Relaxed structures: Pm-3m TaIr3(110) on R-3m B6P(01-12)

3 cells of TaIr3(110) on 2 of B6P(01-12), with [1-10] along [01-1-1]; the film is strained by +2.5% and −4.8% in the plane and +0.2% along its normal. The learned potential PET-MAD placed the film on the substrate, for up to three pairs of terminations. DFT then relaxed up to 6 Å on each side of the interface, with the rest of the substrate held and the rest of the film rigid, and the same atoms of each slab alone.

The strained slab of Pm-3m TaIr3(110) alone (45 Ir and 15 Ta atoms), relaxed in r2SCAN+rVV10:
60
Lattice="5.2341 0 0 0 11.9446 0 0 0 25.6" pbc="T T F"
Ir 0.396 0.995 6.729
Ir 2.982 0.994 6.729
Ir 0.396 4.976 6.729
Ir 2.982 4.975 6.729
Ir 0.396 8.958 6.729
Ir 2.982 8.957 6.729
Ta 1.689 2.985 7.914
Ta 1.689 6.967 7.914
Ta 1.689 10.949 7.914
Ir 4.306 2.985 8.043
Ir 4.306 6.967 8.043
Ir 4.306 10.948 8.043
Ir 0.381 0.994 9.385
Ir 2.997 0.994 9.385
Ir 0.381 4.976 9.385
Ir 2.997 4.976 9.385
Ir 0.381 8.957 9.385
Ir 2.997 8.957 9.385
Ir 1.689 2.985 10.75
Ta 4.306 2.985 10.726
Ir 1.689 6.967 10.75
Ta 4.306 6.967 10.726
Ir 1.689 10.948 10.75
Ta 4.306 10.948 10.726
Ir 0.381 0.994 12.11
Ir 2.998 0.995 12.107
Ir 0.381 4.976 12.11
Ir 2.998 4.976 12.107
Ir 0.381 8.957 12.11
Ir 2.998 8.958 12.107
Ta 1.689 2.985 13.486
Ir 4.305 2.987 13.486
Ta 1.689 6.967 13.486
Ir 4.305 6.969 13.486
Ta 1.689 10.948 13.486
Ir 4.305 10.95 13.486
Ir 0.382 0.994 14.86
Ir 2.995 0.994 14.861
Ir 0.382 4.975 14.86
Ir 2.995 4.975 14.861
Ir 0.382 8.957 14.86
Ir 2.995 8.957 14.861
Ta 4.306 2.985 16.243
Ta 4.306 6.966 16.243
Ta 4.306 10.948 16.243
Ir 1.688 2.986 16.257
Ir 1.688 6.968 16.257
Ir 1.688 10.949 16.257
Ir 0.388 0.994 17.689
Ir 2.992 0.993 17.692
Ir 0.388 4.975 17.689
Ir 2.992 4.975 17.692
Ir 0.388 8.957 17.689
Ir 2.992 8.957 17.692
Ta 1.69 2.984 18.859
Ir 4.308 2.986 18.865
Ta 1.69 6.966 18.859
Ir 4.308 6.967 18.865
Ta 1.69 10.947 18.859
Ir 4.308 10.949 18.865

The interface (120 B, 45 Ir, 20 P and 15 Ta atoms), relaxed in r2SCAN+rVV10:
200
Lattice="5.2341 0 0 0 11.9446 0 0 0 46.08" pbc="T T F"
B 3.919 2.99 7.02
B 3.919 8.962 7.02
B 0.073 2.178 7.133
B 0.073 3.8 7.137
B 0.073 8.15 7.133
B 0.073 9.772 7.137
P 2.77 0.001 7.382
P 2.77 5.973 7.382
B 3.846 1.516 7.891
B 3.847 4.459 7.895
B 3.846 7.489 7.891
B 3.847 10.431 7.895
B 1.209 2.989 8.221
B 1.209 8.961 8.221
B 2.893 2.987 8.389
B 2.893 8.96 8.389
B 0.225 1.544 8.707
B 0.223 4.431 8.711
B 0.225 7.517 8.707
B 0.223 10.403 8.711
P 1.273 0.001 9.03
P 1.273 5.973 9.03
B 3.979 2.048 9.597
B 3.976 3.923 9.6
B 3.979 8.02 9.597
B 3.976 9.895 9.6
B 0.233 2.986 9.723
B 0.233 8.958 9.723
B 2.067 0.001 10.756
B 2.067 5.973 10.756
B 3.546 0.944 10.858
B 3.545 5.028 10.858
B 3.546 6.916 10.858
B 3.545 11 10.858
P 1.085 2.984 11.44
P 1.085 8.957 11.44
B 2.08 1.395 11.792
B 2.08 4.577 11.792
B 2.08 7.367 11.792
B 2.08 10.55 11.792
B 4.621 0 12.076
B 4.621 5.972 12.076
B 1.106 0 12.276
B 1.106 5.972 12.276
B 3.647 1.395 12.56
B 3.647 4.577 12.56
B 3.647 7.367 12.56
B 3.647 10.55 12.56
P 4.639 2.986 12.913
P 4.639 8.958 12.913
B 2.176 0.938 13.497
B 2.176 5.035 13.497
B 2.176 6.91 13.497
B 2.176 11.007 13.497
B 3.671 0 13.609
B 3.671 5.972 13.609
B 0.229 2.986 14.634
B 0.229 8.958 14.634
B 1.724 2.049 14.745
B 1.724 3.924 14.745
B 1.724 8.021 14.745
B 1.724 9.896 14.745
P 4.496 0 15.33
P 4.496 5.972 15.33
B 0.253 1.591 15.683
B 0.253 4.381 15.683
B 0.253 7.564 15.683
B 0.253 10.353 15.683
B 2.794 2.986 15.967
B 2.794 8.958 15.967
B 4.513 2.986 16.167
B 4.513 8.958 16.167
B 1.82 1.591 16.451
B 1.82 4.381 16.451
B 1.82 7.564 16.451
B 1.82 10.353 16.451
P 2.812 0 16.804
P 2.812 5.972 16.804
B 0.349 2.049 17.389
B 0.349 3.924 17.389
B 0.349 8.021 17.389
B 0.349 9.896 17.389
B 1.845 2.986 17.5
B 1.845 8.958 17.5
B 3.636 0 18.525
B 3.636 5.972 18.525
B 5.131 0.938 18.637
B 5.131 5.035 18.637
B 5.131 6.91 18.637
B 5.131 11.007 18.637
P 2.669 2.986 19.221
P 2.669 8.958 19.221
B 3.66 1.395 19.574
B 3.66 4.577 19.574
B 3.66 7.367 19.574
B 3.66 10.55 19.574
B 0.967 0 19.858
B 0.967 5.972 19.858
B 2.686 0 20.058
B 2.686 5.972 20.058
B 5.227 1.395 20.342
B 5.227 4.577 20.342
B 5.227 7.367 20.342
B 5.227 10.55 20.342
P 0.989 2.986 20.718
P 0.99 8.958 20.688
B 3.76 0.944 21.295
B 3.76 5.027 21.295
B 3.762 6.901 21.267
B 3.762 11.015 21.267
B 0.023 0.006 21.384
B 0.023 5.966 21.384
B 1.841 8.958 22.39
B 1.809 2.985 22.46
B 3.328 8.005 22.505
B 3.328 9.911 22.505
B 3.305 2.054 22.58
B 3.305 3.917 22.58
P 0.851 0.018 23.098
P 0.851 5.952 23.098
B 1.861 7.526 23.44
B 1.861 10.389 23.441
B 1.84 1.587 23.506
B 1.84 4.384 23.506
B 4.422 8.957 23.697
B 4.358 2.985 23.873
B 0.903 8.957 23.875
B 0.839 2.985 24.016
B 3.448 7.535 24.185
B 3.448 10.38 24.186
B 3.404 1.57 24.3
B 3.404 4.4 24.301
P 4.466 5.977 24.632
P 4.466 11.938 24.631
B 2.007 8.101 25.062
B 2.007 9.813 25.062
B 1.893 2.096 25.207
B 1.893 3.873 25.207
B 3.507 8.957 25.163
B 3.401 2.985 25.498
Ta 5.185 0.846 26.901
Ir 2.488 0.872 26.907
Ir 2.488 5.095 26.908
Ta 5.185 5.12 26.9
Ir 2.466 8.956 27.003
Ta 5.131 8.955 27.026
Ir 3.941 2.983 27.791
Ir 1.304 2.983 28.265
Ir 1.232 6.953 28.292
Ir 3.85 6.973 28.258
Ir 3.85 10.938 28.258
Ir 1.232 10.958 28.292
Ta 2.546 1.03 29.616
Ir 5.147 1.038 29.603
Ta 2.546 4.935 29.617
Ir 5.147 4.929 29.603
Ta 2.55 8.955 29.682
Ir 5.163 8.955 29.662
Ir 1.232 2.983 30.986
Ir 3.856 2.983 31.031
Ir 1.232 6.937 31.011
Ir 3.85 6.948 31.023
Ir 1.232 10.974 31.011
Ir 3.85 10.963 31.023
Ir 2.531 0.993 32.392
Ta 5.149 0.992 32.392
Ir 2.531 4.975 32.392
Ta 5.149 4.973 32.392
Ir 2.531 8.956 32.392
Ta 5.149 8.954 32.392
Ir 1.224 2.982 33.77
Ir 3.841 2.983 33.767
Ir 1.224 6.963 33.77
Ir 3.841 6.964 33.767
Ir 1.224 10.945 33.77
Ir 3.841 10.946 33.767
Ir 5.148 0.992 35.146
Ir 5.148 4.974 35.146
Ir 5.148 8.956 35.146
Ta 2.532 0.992 35.159
Ta 2.532 4.974 35.159
Ta 2.532 8.955 35.159
Ir 1.222 2.983 36.5
Ir 3.844 2.98 36.501
Ir 1.222 6.964 36.5
Ir 3.844 6.961 36.501
Ir 1.222 10.946 36.5
Ir 3.844 10.943 36.501
Ir 2.533 0.992 37.848
Ir 2.533 4.973 37.848
Ir 2.533 8.955 37.848
Ta 5.149 0.993 37.967
Ta 5.149 4.974 37.967
Ta 5.149 8.956 37.967
Ir 1.214 2.979 39.142
Ir 3.86 2.983 39.142
Ir 1.214 6.961 39.142
Ir 3.86 6.965 39.142
Ir 1.214 10.942 39.142
Ir 3.86 10.946 39.142

The strained slab of Pm-3m TaIr3(110) alone (45 Ir and 15 Ta atoms), relaxed in r2SCAN+rVV10:
60
Lattice="5.2341 0 0 0 11.9446 0 0 0 25.6" pbc="T T F"
Ir 2.619 0.988 6.725
Ir 2.619 4.97 6.726
Ir 2.619 8.951 6.726
Ta 0.002 0.988 6.771
Ta 0.002 4.97 6.771
Ta 0.002 8.951 6.771
Ir 1.31 2.979 7.893
Ir 3.928 2.979 7.893
Ir 1.31 6.96 7.893
Ir 3.928 6.96 7.893
Ir 1.31 10.942 7.893
Ir 3.928 10.942 7.893
Ir 0.002 0.988 9.336
Ir 0.002 4.97 9.336
Ir 0.002 8.951 9.336
Ta 2.619 0.988 9.368
Ta 2.619 4.97 9.368
Ta 2.619 8.951 9.368
Ir 1.31 2.979 10.735
Ir 3.928 2.979 10.735
Ir 1.31 6.96 10.735
Ir 3.928 6.96 10.735
Ir 1.31 10.942 10.735
Ir 3.928 10.942 10.735
Ta 0.003 0.987 12.115
Ir 2.618 0.989 12.115
Ta 0.003 4.969 12.115
Ir 2.618 4.971 12.115
Ta 0.003 8.95 12.115
Ir 2.618 8.952 12.115
Ir 1.311 2.977 13.493
Ir 3.928 2.978 13.49
Ir 1.311 6.959 13.493
Ir 3.928 6.96 13.49
Ir 1.311 10.94 13.493
Ir 3.928 10.941 13.49
Ir 0.002 0.988 14.869
Ta 2.619 0.988 14.882
Ir 0.002 4.97 14.869
Ta 2.619 4.969 14.882
Ir 0.002 8.951 14.869
Ta 2.619 8.951 14.882
Ir 1.31 2.978 16.223
Ir 3.932 2.975 16.223
Ir 1.31 6.96 16.223
Ir 3.932 6.957 16.223
Ir 1.31 10.941 16.223
Ir 3.932 10.938 16.223
Ir 2.621 0.988 17.571
Ir 2.621 4.969 17.571
Ir 2.621 8.951 17.571
Ta 0.003 0.989 17.69
Ta 0.003 4.97 17.69
Ta 0.003 8.952 17.69
Ir 1.302 2.975 18.865
Ir 3.947 2.979 18.865
Ir 1.302 6.957 18.865
Ir 3.947 6.96 18.865
Ir 1.302 10.938 18.865
Ir 3.947 10.942 18.865
